Relaxed surfaces of As8Sn2Zn7Na2 (Pm)

Miller indices refer to the conventional cell with roughly a = 7.2 Å, b = 4.2 Å, c = 14.1 Å, beta = 99.8°. A slab's termination, or an adsorbate's site, needn't be the most stable one. Unless it was free, the lattice is the bulk crystal's, which may come from another functional.

A (001) slab (16 As, 4 Na, 4 Sn and 14 Zn atoms), relaxed in r2SCAN+rVV10 with the first 18 atoms held:
38
Lattice="7.1308 0 0 0 8.257 0 0 0 29.1729" pbc="T T F"
Zn 6.682 0 12.059
Zn 6.682 4.129 12.059
As 2.053 0 13.041
As 2.053 4.129 13.041
As 5.669 2.064 13.127
As 5.669 6.193 13.127
Zn 4.346 0 13.839
Zn 4.346 4.129 13.839
Zn 0.989 2.064 13.892
Zn 0.989 6.193 13.892
Zn 6.304 2.064 15.998
Zn 6.304 6.193 15.998
Zn 2.669 0 16.178
Zn 2.669 4.129 16.178
As 5.117 0 16.273
As 5.117 4.129 16.273
As 1.54 2.064 16.379
As 1.54 6.193 16.379
Na 4.87 0 7.761
As 3.65 2.074 9.404
As 3.65 6.183 9.404
As 7.068 0 9.633
As 7.005 4.129 9.591
Sn 2.434 0 10.44
Zn 5.891 2.072 10.392
Sn 2.357 4.129 10.4
Zn 5.891 6.185 10.392
Zn 1.163 2.041 18.842
Zn 1.163 6.216 18.842
Sn 4.886 0 18.894
Sn 4.775 4.129 18.871
As 0.111 4.129 19.765
As 0.186 0 19.862
As 3.503 2.036 19.889
As 3.503 6.221 19.889
Na 6.058 2.048 21.331
Na 6.058 6.209 21.331
Na 2.351 4.129 21.441

A (11-3) slab (32 As, 8 Na, 8 Sn and 28 Zn atoms), relaxed in r2SCAN+rVV10 with the first 26 atoms held:
76
Lattice="8.2397 0 0 0.0154 17.2397 0 0 0 26.7927" pbc="T T F"
As 0.314 15.59 11.29
Zn 7.867 10.452 11.366
As 4.443 15.505 11.353
As 5.956 12.05 11.839
As 1.792 11.964 11.865
Zn 3.776 13.265 12.38
Zn 8.077 13.367 12.437
Zn 6.084 2.288 12.693
Sn 2.115 2.371 12.743
As 8.164 8.476 12.888
As 4.192 8.391 13.047
Na 6.182 6.041 13.129
As 8.139 3.733 13.161
As 4.201 3.797 13.245
Na 2.103 6.021 13.171
Sn 2.078 9.906 13.433
Zn 6.132 9.869 13.412
Zn 0.257 16.726 13.359
Zn 4.436 16.596 13.488
As 2.359 0.244 14.328
As 6.47 0.33 14.264
Zn 5.798 12.431 14.341
As 7.963 13.943 14.84
As 3.887 14.029 14.814
Zn 1.708 15.244 15.354
Zn 6.008 15.346 15.412
As 2.042 13.682 8.094
As 6.273 13.656 8.138
Zn 4.117 12.644 8.224
Zn 0.036 12.381 8.291
As 4.01 9.932 8.64
Zn 1.819 8.706 8.722
As 8.018 9.994 8.891
Zn 5.968 11.385 9.386
Zn 2.112 11.363 9.51
As 2.111 6.568 9.724
Na 0.036 4.348 9.982
As 6.244 6.424 10.01
Sn 4.191 0.527 10.126
As 1.994 1.896 10.115
As 6.259 1.97 10.163
Na 4.197 4.311 10.161
Zn 2.301 14.722 10.237
Zn 6.502 14.587 10.348
Zn 8.178 0.542 10.382
Sn 4.26 7.97 10.462
Zn 0.018 7.584 10.608
Zn 4.033 4.095 15.727
Sn 0.043 4.182 15.773
As 6.073 10.455 15.842
As 6.064 5.583 16.036
Na 8.244 8.012 16.005
As 2.072 10.37 16.016
As 2.13 5.678 16.08
Na 4.073 8.027 16.08
Zn 2.25 1.577 16.415
Zn 6.207 1.56 16.375
Zn 4.028 11.786 16.431
Sn 8.206 11.883 16.45
Zn 4.199 14.356 17.298
Zn 8.188 17.091 17.437
As 0.141 2.277 17.578
As 4.261 2.423 17.576
Zn 4.024 0.036 17.793
As 2.003 15.858 17.78
As 6.084 15.929 17.883
Zn 2.002 6.738 18.229
Sn 6.164 6.674 18.385
Zn 1.922 13.642 18.786
As 4.079 12.457 18.856
Na 6.107 10.009 19.046
As 8.191 12.293 19.02
As 0.033 7.748 19.218
As 4.019 7.751 19.15
Na 2.05 10.051 19.188
Sn 6.188 13.976 19.811

A (11-2) slab (32 As, 8 Na, 8 Sn and 28 Zn atoms), relaxed in r2SCAN+rVV10 with the first 33 atoms held:
76
Lattice="8.2397 0 0 2.084 15.5477 0 0 0 26.8992" pbc="T T F"
Zn 2.402 10.95 10.927
Zn 3.764 6.699 10.968
As 6.12 15.309 11.444
As 2.182 15.355 11.538
As 5.929 8.088 11.747
As 1.854 8.177 11.738
Na 2.079 2.033 11.854
Na 6.24 2.005 11.892
As 8.581 11.661 11.922
As 4.451 11.757 11.876
As 4.061 4.468 12.083
As 8.329 4.355 12.223
Zn 7.914 9.267 12.501
Zn 3.974 9.356 12.577
Zn 2.029 5.735 12.865
Sn 6.215 5.768 12.893
Zn 10.236 15.353 14.007
Zn 4.394 12.476 14.124
Sn 6.268 15.425 14.071
Zn 8.574 12.323 14.226
Zn 1.695 8.073 14.266
As 1.968 1.134 14.742
As 6.269 1.181 14.837
As 3.861 9.461 15.045
As 8.025 9.551 15.036
Na 4.171 3.378 15.19
Na 8.251 3.406 15.153
As 6.512 13.035 15.22
As 2.382 13.131 15.174
As 1.993 5.842 15.381
As 6.261 5.729 15.521
Zn 5.845 10.64 15.799
Zn 1.906 10.729 15.875
Sn 2.18 12.707 7.823
Zn 5.615 5.302 8.089
As 7.92 6.623 8.068
Zn 6.232 12.751 8.136
As 8.266 14.11 8.162
Zn 8.344 9.118 8.28
Zn 4.313 9.224 8.265
As 4.245 14.101 8.252
Na 4.104 0.843 8.431
As 3.815 6.851 8.38
As 6.365 10.381 8.397
Na 0.152 0.818 8.624
As 6.206 3.084 8.607
As 2.202 10.252 8.561
As 2.138 3.005 8.684
Zn 6.118 7.622 9.415
Zn 1.596 7.183 9.466
Sn 8.374 4.255 9.601
Zn 4.119 3.699 9.806
Zn 6.453 11.001 10.78
Zn 4.064 13.977 10.795
Sn 8.332 14.055 10.832
Sn 4.136 7.126 16.231
Zn 8.194 7.072 16.207
Sn 2.065 1.122 17.392
Zn 6.17 1.073 17.394
Zn 2.132 13.954 17.465
Zn 6.403 13.975 17.508
Zn 8.334 9.379 17.563
As 8.157 2.476 17.905
As 4.193 2.473 17.966
Zn 4.078 12.058 18.194
Na 2.015 4.674 18.329
As 6.132 10.76 18.292
As 1.979 10.81 18.41
Na 6.187 4.698 18.547
Zn 8.171 12.159 18.558
As 8.215 7.197 18.71
As 4.098 7.006 18.822
As 4.302 14.412 18.781
As 8.421 14.544 18.81
Zn 6.065 8.383 18.86
Sn 2.092 8.511 19.935

A (013) slab (32 As, 8 Na, 8 Sn and 28 Zn atoms), relaxed in r2SCAN+rVV10 with the first 28 atoms held:
76
Lattice="7.1308 0 0 -2.3324 18.958 0 0 0 27.2246" pbc="T T F"
As 3.337 6.964 11.439
Zn 5.788 7.544 11.939
Zn 0.337 10.623 11.869
As 2.784 10.695 11.931
As 1.299 1.455 12.137
Zn -1.238 14.017 12.071
Zn 4.349 4.807 12.303
Na 0.07 17.548 12.392
As 1.136 14.731 12.688
Zn 3.54 2.233 12.809
As -0.28 5.551 12.945
Zn 3.971 9.138 13.315
Zn 2.013 6.155 13.467
As -0.793 9.426 13.563
Sn 2.502 12.7 13.661
As 4.693 0.226 13.804
Na 3.683 16.169 13.929
As 4.912 13.388 14.255
Sn 0.051 0.899 14.384
As 3.337 4.267 14.564
Zn 0.337 7.926 14.995
Zn 5.788 4.847 15.064
As 2.784 7.997 15.057
Zn -1.238 11.319 15.197
As -1.034 17.716 15.263
Zn 4.349 2.11 15.429
Na 0.07 14.851 15.518
As 1.136 12.034 15.814
As 4.672 5.456 7.49
Sn 2.36 18.675 7.691
Na 6.151 2.693 7.773
Zn 3.955 7.674 7.772
As -2.276 18.776 7.949
As 3.2 9.835 8.051
As 2.794 13.596 8.499
Sn -0.334 6.151 8.684
As 1.327 4.199 9.048
Na 2.281 1.288 9.209
Zn 5.334 9.954 9.171
Zn 0.743 12.764 9.156
Zn -1.256 17.123 9.37
As 1.156 17.383 9.629
Zn 3.559 5.11 9.74
As -0.138 8.359 9.897
Zn 3.645 11.905 9.989
Zn 2.293 8.761 10.052
As -1.018 12.021 10.456
Sn 2.51 15.275 10.465
As 4.66 2.94 10.669
Na 3.574 18.895 10.907
Sn 0.031 3.571 11.283
As 4.842 16.094 11.266
Zn 1.176 18.528 15.91
As -0.181 2.845 16.149
Zn 2.072 3.924 16.667
Zn 3.856 6.614 16.695
As 6.268 6.646 16.734
As 2.556 16.548 16.832
Sn 2.393 9.957 16.851
Na 3.824 13.563 17.013
As 4.81 10.77 17.327
As 3.399 1.573 17.639
Zn -0.855 8.909 17.696
Sn -2.067 17.113 17.654
Zn 1.008 1.468 17.964
Zn 2.536 18.666 18.247
Zn 0.938 15.809 18.329
As 2.448 5.629 18.358
Zn 5.668 2.374 18.462
Zn 0.039 5.379 18.61
Na -0.119 12.14 18.666
As -1.136 14.967 18.736
As 1.099 9.354 18.974
As 6.945 0.029 19.455
Zn 4.225 4.642 19.48
As 6.268 3.878 20.229

A (201) slab (32 As, 8 Na, 8 Sn and 28 Zn atoms), relaxed in r2SCAN+rVV10 with the first 30 atoms held:
76
Lattice="4.1285 0 0 0 31.0348 0 0 0 27.3494" pbc="T T F"
As 0 7.275 11.581
As 0 26.537 11.564
As 2.064 11.231 11.662
As 2.064 22.732 11.661
Na 0 13.503 11.922
Na 2.064 29.075 11.95
As 2.064 15.702 12.171
Zn 0 24.105 12.192
As 0 19.612 12.345
As 0 0.258 12.368
As 2.064 3.992 12.376
Zn 2.064 1.51 12.914
Sn 0 17.055 13.091
Zn 0 4.607 13.344
Zn 2.064 20.317 13.339
Zn 0 7.408 14.006
Zn 2.064 11.132 14.125
Zn 2.064 22.955 14.219
Sn 0 26.661 14.204
As 0 12.375 14.862
As 0 24.147 14.879
As 2.064 8.57 14.959
As 2.064 28.103 14.96
Na 2.064 14.913 15.248
Na 0 30.375 15.22
As 2.064 1.539 15.469
Zn 0 9.943 15.489
As 0 5.45 15.643
As 0 17.13 15.666
As 2.064 20.865 15.673
Sn 0 23.99 7.596
Zn 2.064 8.426 7.94
Zn 0 4.558 7.961
As 2.064 5.973 7.96
Zn 2.064 20.24 8.084
As 0 21.431 8.179
As 0 9.647 8.259
As 2.064 25.401 8.394
Na 0 27.637 8.612
Na 2.064 12.447 8.744
As 2.064 29.741 8.829
As 2.064 18.056 8.947
As 0 2.531 9.089
Zn 0 7.098 9.069
As 0 14.467 9.17
Zn 2.064 15.668 9.582
Sn 0 30.994 9.77
Zn 0 18.668 10.058
Zn 2.064 3.054 10.18
Zn 0 21.572 10.619
Zn 2.064 6.038 10.937
Sn 0 9.805 10.92
Zn 2.064 25.267 10.878
Zn 2.064 18.42 16.104
Sn 0 2.883 16.385
Zn 2.064 6.312 16.608
Zn 0 21.478 16.722
Zn 0 24.546 17.288
Zn 2.064 28.707 17.3
Zn 2.064 8.966 17.421
Sn 0 12.63 17.508
As 0 10.048 18.121
As 2.064 13.894 18.395
As 0 29.373 18.385
Na 0 16.083 18.52
As 2.064 25.577 18.481
Zn 0 27.008 18.519
Na 2.064 0.609 18.705
As 2.064 18.301 18.682
As 0 2.936 18.982
Zn 2.064 4.223 19.02
As 2.064 6.666 19.075
As 0 22.18 19.066
Zn 0 7.787 19.178
Zn 2.064 23.317 19.232
Sn 0 19.569 19.704

A (21-3) slab (40 As, 10 Na, 10 Sn and 35 Zn atoms), relaxed in r2SCAN+rVV10 with the first 37 atoms held:
95
Lattice="10.91 0 0 0.0117 15.6868 0 0 0 27.8411" pbc="T T F"
As 0.619 8.35 11.636
As 10.196 4.329 11.723
Sn 7.819 5.451 11.672
Zn 9.101 9.142 11.667
Zn 4.881 11.859 12.031
Na 1.57 2.29 12.062
As 3.83 0.296 12.348
As 2.58 12.243 12.402
Sn 6.296 15.03 12.423
As 3.067 4.966 12.776
Zn 0.751 5.954 12.861
As 4.478 8.8 12.87
Zn 2.22 9.799 13.024
Na 5.494 2.812 13.345
Zn 8.819 12.26 13.386
Zn 10.074 15.483 13.553
As 7.859 0.911 13.725
As 6.48 12.693 13.687
Zn 10.628 8.226 14.003
Sn 4.694 6.54 14.141
As 8.404 9.439 14.105
Zn 5.977 10.231 14.135
As 7.072 5.418 14.192
Na 9.356 3.379 14.531
Zn 1.756 12.948 14.5
As 0.705 1.385 14.817
Sn 3.16 0.432 14.892
As 10.366 13.331 14.871
As 10.853 6.055 15.245
Zn 8.537 7.042 15.33
As 1.353 9.889 15.339
Zn 10.006 10.888 15.493
Na 2.369 3.901 15.814
Zn 5.694 13.349 15.855
Zn 6.938 0.885 16.022
As 4.735 2 16.194
As 3.356 13.782 16.156
As 10.054 13.915 7.388
Sn 1.301 12.779 8.075
Na 0.843 0.65 8.48
As 1.54 10.239 8.545
As 3.124 14.419 8.748
As 3.725 7.353 9.01
Zn 3.804 9.798 9.018
As 2.255 3.208 9.248
Zn 5.761 6.109 9.322
Zn 1.177 7.754 9.255
Zn 5.248 13.506 9.285
Na 4.612 1.36 9.446
Sn 0.603 5.099 9.535
As 5.561 11.18 9.761
Sn 9.367 13.974 9.885
As 6.972 15.092 9.867
As 6.332 3.924 10.088
As 7.736 7.675 10.14
Zn 7.757 10.588 10.137
Zn 3.953 4.293 10.591
Zn 5.499 8.515 10.698
Zn 1.099 10.993 10.869
Na 8.624 1.809 10.953
Zn 2.24 14.412 11.148
As 9.638 11.649 11.188
As 0.022 15.497 11.272
Zn 3.009 7.075 11.386
Zn 7.373 9.338 16.42
As 5.252 10.557 16.519
Sn 1.611 7.588 16.565
As 4.012 6.532 16.661
Zn 2.866 11.233 16.816
Na 6.338 4.401 16.981
Zn 9.635 14.161 17.008
As 8.488 2.484 17.228
As 7.28 14.464 17.262
Sn 10.86 1.473 17.371
As 7.625 7.214 17.696
As 9.075 11.127 17.837
Zn 5.193 8.379 17.875
Na 10.099 4.882 18.132
Zn 6.657 11.962 18.089
Zn 3.47 1.53 18.273
Zn 2.439 14.562 18.296
Zn 0.11 12.486 18.526
As 1.621 3.077 18.568
Sn 9.501 8.718 18.578
As 0.095 14.949 18.89
As 0.808 7.557 19.098
As 2.186 11.537 19.138
Zn 5.929 14.7 19.167
Na 3.021 5.547 19.546
Zn 2.568 9.21 19.629
Zn 3.95 13.003 19.904
As 3.895 15.554 20.042
As 4.586 8.075 20.218
Zn 5.329 10.256 20.36
As 6.237 12.383 20.465

A (011) slab (24 As, 6 Na, 6 Sn and 21 Zn atoms), relaxed in r2SCAN+rVV10 with the first 24 atoms held:
57
Lattice="7.1308 0 0 -2.3324 14.9349 0 0 0 27.5733" pbc="T T F"
As 4.693 3.711 11.378
Sn 0.051 4.565 11.623
Zn -1.238 13.227 11.967
Zn 4.349 6.102 12.065
As 1.136 14.135 12.228
As -0.28 7.046 12.337
Zn 2.013 7.813 12.558
Na 6.015 1.025 12.753
Zn 0.337 10.061 13.204
As 2.784 10.152 13.23
As 1.299 2.988 13.318
Zn 3.54 3.975 13.602
Sn 2.502 12.697 13.962
As 4.912 13.571 14.214
As 3.337 6.558 14.345
Zn 5.788 7.293 14.556
Na 2.403 0.493 14.748
Zn 3.971 9.317 15.138
As -0.793 9.683 15.244
As 4.693 2.569 15.345
Sn 0.051 3.424 15.591
Zn -1.238 12.086 15.935
Zn 4.349 4.96 16.033
As 1.136 12.993 16.196
Sn 0.078 5.655 7.053
As 4.594 5.028 7.21
As -0.19 8.387 8.195
Zn 4.869 7.072 8.416
Na 6.104 2.498 8.834
As 2.803 11.277 8.934
As 1.273 4.387 9.288
Zn 3.709 4.734 9.414
Zn 1.329 6.934 9.431
Zn 0.647 10.487 9.523
As -2.248 14.818 10.229
Sn 2.819 13.402 10.317
As 3.403 7.723 10.41
Zn -1.154 8.446 10.516
Na 2.347 1.676 10.874
Zn 3.778 10.237 10.968
As -0.934 10.832 11.293
As -0.125 5.942 16.23
Zn 2.172 6.57 16.746
Na 3.701 14.843 16.677
Zn 0.174 8.747 17.24
As 2.64 9.069 17.154
As 1.128 1.801 17.254
Zn 3.1 3.076 17.285
Sn 2.361 11.591 18.031
Zn 5.556 6.266 18.169
As 4.898 12.31 18.183
As 3.386 5.239 18.373
Zn 4.377 8.681 18.649
Na -0.24 14.438 18.723
Zn -0.865 10.6 19.23
As -0.63 8.16 19.489
As 0.854 12.036 20.042

A (21-4) slab (40 As, 10 Na, 10 Sn and 35 Zn atoms), relaxed in r2SCAN+rVV10 with the first 36 atoms held:
95
Lattice="10.91 0 0 -3.1129 16.9564 0 0 0 26.6993" pbc="T T F"
Sn 1.57 8.352 11.274
As 3.947 7.249 11.489
Zn 6.938 1.595 11.675
As 4.735 2.723 11.682
As -1.771 11.84 11.972
Zn 6.881 12.851 11.979
Zn 2.569 15.338 11.978
Na 6.231 5.281 12.12
As 0.231 15.81 12.214
As 7.728 8.033 12.437
Zn 5.412 9.022 12.377
As 8.49 3.351 12.694
Sn 0.035 2.419 12.907
Zn -0.272 13.44 13.016
Zn 6.417 16.181 12.98
As 2.155 12.652 13.101
Zn 4.379 11.437 13.176
Na -0.755 5.984 13.314
As 4.117 16.614 13.292
Sn -1.555 9.788 13.558
As 0.823 8.686 13.773
Zn 3.814 3.032 13.959
As 1.61 4.16 13.967
As 6.014 13.277 14.256
Zn 3.757 14.287 14.263
Zn -0.555 16.775 14.262
Na 3.107 6.718 14.404
As 0.22 0.291 14.498
As 4.604 9.47 14.721
Zn 2.288 10.459 14.662
As 5.366 4.788 14.978
Sn 7.821 3.856 15.191
Zn 6.405 0.661 15.264
Zn 7.513 14.877 15.3
As -0.97 14.089 15.385
Zn 1.254 12.874 15.46
As 6.074 12.604 7.273
Zn 8.313 12.312 7.974
As 3.815 0.581 8.123
As 8.383 9.787 8.36
Zn 5.819 10.533 8.449
As -0.697 13.729 8.465
Na 5.543 3.187 8.814
Sn 2.921 16.601 8.898
Zn -0.502 8.684 8.953
As 6.866 5.863 9.215
Sn 5.243 7.848 9.187
Zn 1.415 13.05 9.2
As 7.874 1.335 9.334
As 1.482 10.309 9.431
Zn 5.825 13.75 9.356
Na 9.286 4.032 9.662
Zn -0.805 11.41 9.726
As 3.403 14.262 9.907
As 0.092 6.596 9.973
Zn 9.918 0.335 10.054
Zn 8.608 7.095 10.336
As 0.712 2.051 10.373
Sn 3.135 0.989 10.615
Zn -1.305 14.733 10.565
Zn 7.725 9.879 10.714
As 5.349 11.148 10.898
Zn 2.94 11.655 10.867
As 7.228 15.088 10.914
Na 2.39 4.63 11.09
Na 6.985 7.552 15.35
As 4.097 1.154 15.528
Sn 6.27 11.185 15.808
As 8.668 10.144 16.066
As 9.536 5.565 16.16
Zn 0.937 4.33 16.356
Zn 10.237 1.477 16.471
Na 0.102 8.129 16.632
As 2.837 14.87 16.57
Zn 0.401 15.721 16.698
As 7.843 1.858 16.96
As 1.394 10.97 17.028
Zn -1.048 12.146 17.012
Zn 4.832 16.323 16.982
Sn 4.624 5.676 17.288
Zn 2.757 1.606 17.414
As 2.205 6.249 17.382
As 6.898 15.403 17.637
Na 3.771 8.892 17.749
Sn 3.249 12.611 17.724
Zn 7.987 6.021 17.815
As 0.711 2.578 18.15
Zn 0.778 0.048 18.298
As 5.472 11.51 18.327
Zn 7.234 13.226 18.579
As 6.158 6.965 18.852
Na 7.709 9.638 19.005
As -0.022 16.491 18.986
Zn -0.947 14.376 19.166
As -1.668 12.196 19.376

A (100) slab (16 As, 4 Na, 4 Sn and 14 Zn atoms), relaxed in r2SCAN+rVV10 with the first 15 atoms held:
38
Lattice="4.1285 0 0 0 14.5412 0 0 0 28.2641" pbc="T T F"
Zn 2.064 6.249 11.791
As 0 0.247 11.879
Sn 0 9.861 12.617
Zn 2.064 1.343 12.694
As 2.064 3.883 12.733
As 0 7.26 12.704
As 2.064 11.095 13.68
Zn 0 4.262 13.816
Na 0 13.248 14.448
Zn 0 6.839 15.096
As 2.064 0.792 15.19
Zn 2.064 10.44 16.057
As 0 4.561 16.246
As 2.064 7.755 16.288
Sn 0 1.902 16.393
Na 0 12.068 7.747
As 2.064 14.048 8.018
Zn 0 5.339 8.474
As 2.064 6.681 8.822
As 0 3.136 9.208
Sn 0 0.511 9.282
Zn 2.064 9.051 9.348
As 0 10.153 9.938
Zn 0 7.491 10.196
Zn 2.064 3.436 10.397
Na 2.064 12.78 11.035
As 0 11.458 16.983
Zn 2.064 5.225 17.367
Zn 0 8.996 17.364
Na 2.064 13.761 18.116
Zn 2.064 7.623 18.825
As 0 1.353 18.912
Zn 2.064 2.6 19.233
Sn 0 11.257 19.725
As 2.064 4.967 19.842
As 0 8.525 19.828
Zn 0 6.043 20.172
As 2.064 12.36 20.762

A (111) slab (32 As, 8 Na, 8 Sn and 28 Zn atoms), relaxed in r2SCAN+rVV10 with the first 27 atoms held:
76
Lattice="8.2397 0 0 0.05 15.1158 0 0 0 28.3476" pbc="T T F"
As 4.086 14.904 12.56
As 6.13 4.049 12.732
Zn 6.54 10.827 12.709
Zn 2.36 11.008 12.732
As 0.148 14.878 12.662
As 2.158 3.872 12.764
Zn 3.811 8.524 12.796
Zn 8.112 8.541 12.912
Zn 5.833 6.466 13.349
As 4.478 10.713 13.926
As 0.348 10.816 13.954
Sn 0.044 4.502 14.195
Zn 4.098 4.496 14.152
Na 2.079 1.237 14.357
Na 6.24 1.191 14.367
Zn 8.202 13.26 14.527
Sn 4.234 13.272 14.623
As 7.998 7.005 14.847
As 3.922 7.079 14.899
As 2.018 13.783 15.952
As 4.061 2.929 16.125
Zn 4.471 9.706 16.101
Zn 0.291 9.888 16.125
As 6.319 13.757 16.054
As 0.089 2.751 16.156
Zn 1.742 7.403 16.189
Zn 6.043 7.421 16.305
Sn 5.088 6.948 7.715
As 8.116 9.419 7.771
As 3.96 9.329 7.875
Na 2.063 3.535 8.065
Na 6.205 3.379 8.27
Sn 0.338 13.969 8.365
Zn 8.04 7.239 8.579
Zn 4.139 0.069 8.795
As 6.421 0.566 9.046
As 1.949 0.791 9.077
Zn 1.961 9.01 9.176
Zn 6.111 9.205 9.282
As 4.15 5.099 9.41
As 8.232 5.07 9.396
Zn 0.24 11.112 9.531
Zn 4.25 11.11 9.59
As 6.383 11.805 10.496
As 2.249 11.98 10.495
Zn 6.228 5.721 10.788
Sn 2.067 5.704 10.909
Na 0.075 2.315 11.129
Na 4.147 2.408 11.134
Zn 2.057 14.333 11.21
Sn 6.298 14.285 11.315
As 1.821 8.21 11.471
As 6.001 8.179 11.559
Zn 3.513 5.26 16.654
As 2.389 9.568 17.26
As 6.45 9.707 17.351
Zn 2.08 2.57 17.503
Sn 6.229 3.402 17.712
Zn 6.288 12.249 17.938
Na 8.083 15.113 17.912
Na 4.319 0.016 18.017
Sn 2.133 12.102 18.04
As 6.322 6.03 18.32
As 2.312 6.254 18.535
Zn 4.471 7.342 19.128
Zn 8.21 7.018 19.46
As 8.232 12.578 19.452
Zn 2.448 4.176 19.603
Zn 2.297 8.867 19.564
As 5.418 9.678 19.638
As 4.363 11.91 19.559
As 6.067 1.798 19.686
As 2.396 1.88 19.838
Zn 0.08 2.078 19.997
Zn 7.932 10.34 20.251
As 0.699 8.436 21.23

A (21-2) slab (32 As, 8 Na, 8 Sn and 28 Zn atoms), relaxed in r2SCAN+rVV10 with the first 27 atoms held:
76
Lattice="10.91 0 0 3.1363 14.8052 0 0 0 25.1386" pbc="T T F"
Zn 6.938 0.049 10.793
As 10.853 5.276 10.888
As 4.735 1.12 11.148
Na 2.369 3.057 11.09
Zn 8.537 6.236 11.137
Zn 12.666 12.197 11.303
As 12.263 9.041 11.621
As 10.366 12.513 11.734
Zn 10.006 10 11.939
Sn 10.945 0.453 12.219
As 8.49 1.405 12.304
Na 6.231 3.418 12.354
As 3.947 5.485 12.361
Sn 1.57 6.6 12.497
Zn 7.504 8.286 12.642
Zn 5.694 12.367 12.706
As 5.279 9.465 12.945
Zn 2.852 10.241 13.107
As 3.356 12.743 13.076
Zn 3.814 0.711 13.409
As 7.728 5.938 13.504
Na 10.155 3.719 13.706
As 1.61 1.782 13.764
Zn 5.412 6.898 13.753
Zn 9.542 12.859 13.919
As 9.139 9.703 14.237
As 7.241 13.175 14.35
As 9.828 12.439 7.545
As 11.449 8.475 7.572
Zn 2.717 7.353 7.748
Zn 11.78 10.962 7.828
As 3.389 5.022 7.892
As 10.67 14.633 8.381
Na 5.658 2.458 8.629
Zn 9.651 10.118 8.746
As 4.707 8.52 8.803
As 2.644 11.973 9.002
Zn 12.97 14.345 8.967
Zn 1.457 5.235 9.121
Zn 4.757 11.053 9.273
Sn 6.323 14.702 9.367
Zn 2.387 9.3 9.455
As 7.14 4.876 9.675
Zn 10.628 7.5 9.667
As 0.719 0.993 9.764
Na 9.259 2.865 9.811
Sn 4.871 6.023 9.898
Zn 8.871 12.334 9.86
As 8.486 8.726 10.3
As 6.523 12.211 10.43
Zn 6.181 9.504 10.61
Zn 6.886 10.564 14.68
Sn 7.77 0.851 14.758
As 5.438 2.032 14.901
As 11.6 6.052 14.905
Na 3.265 4.201 15.001
Zn 11 10.96 15.138
Sn 9.258 7.268 15.247
Zn 13.358 13.033 15.366
Zn 4.871 8.901 15.489
As 2.167 9.841 15.482
Zn 2.441 7.472 15.765
As 10.971 13.286 15.937
As 4.666 6.55 16.147
As 1.882 1.913 16.166
Na 7.01 4.463 16.311
As 9.097 2.279 16.397
Zn 5.937 12.753 16.42
Sn 4.133 0.435 16.541
Zn 10.781 0.657 16.716
Zn 3.735 11.012 16.837
As 6.118 10.31 17.063
Na 10.685 4.468 17.33
As 3.852 13.333 17.439
As 8.67 6.669 17.645
Sn 6.268 7.708 18.163
